Tetragonal EuIn2SiGe from first principles

EuIn2SiGe was modelled from CaIn2Si2 (P4mm; itself a randomly generated crystal) by replacing Ca by Eu, then making a 1 + 1 superlattice of Si and Ge (100) planes (on the ordered crystal's own axes).

Structure relaxed by PBEsol in the program VASP. Relaxed separately: the machine-learned potential PET-OMat-S.

Computing times, on virtual CPUs of a shared server
Method | k-points | One run
PBEsol (VASP) | 8×8×5 | 98 s on 16 CPUs
PET-OMat-S | n/a | under 1 s on 1 CPU
One run is the wall time to compute the 5-atom cell from scratch, at fixed geometry with those k-points, plus any analysis of its bands, orbitals and charges, which differs between methods.

The density of states is a broadened average over interpolated bands, and can be 20% or more from the value at the Fermi level itself. The orbitals' densities at the program's own Fermi level add up to more than the PBEsol density of states. Two such values in three are over 10% too low, and some by half. PBEsol: Without U the 4f levels lie too near the Fermi level. The spins were started parallel, and another order may lie lower. The k-mesh alone can make changes of about 3% in the density of states, so its trend here is hardly resolved. A review of the runs doubts the density of states, as the average over energy may be centred away from the program's own Fermi level.

The crystal is tetragonal (P4mm). Its primitive cell in extended XYZ format, in Å:
5
Lattice="-4.3849 0 0 0 0 -4.3849 0 -7.2075 0" pbc="T T T"
Ge -2.192 -6.052 -2.192
Si 0 -2.358 0
Eu -2.192 -3.014 -2.192
In -2.192 -0.471 0
In 0 -0.471 -2.192

Formation energy (eV/atom): PBEsol gives −0.094, PET-OMat-S gives −0.080
Spin moment per atom (μB): PBEsol gives 1.38
Volume per atom (Å³): PBEsol gives 27.72, PET-OMat-S gives 29.76
Density of states within 0.4 eV of E_F (states/eV per atom): PBEsol gives 0.70

It has no band gap in PBEsol. Local-orbital PBEsol in the program PySCF disagrees on the density of states within 0.4 eV of E_F, giving 0.20 states/eV per atom. All-electron PBE in the program Elk has no result, as it failed a test of convergence.

At 0 K, PET-OMat-S finds almost no stiffness against one strain.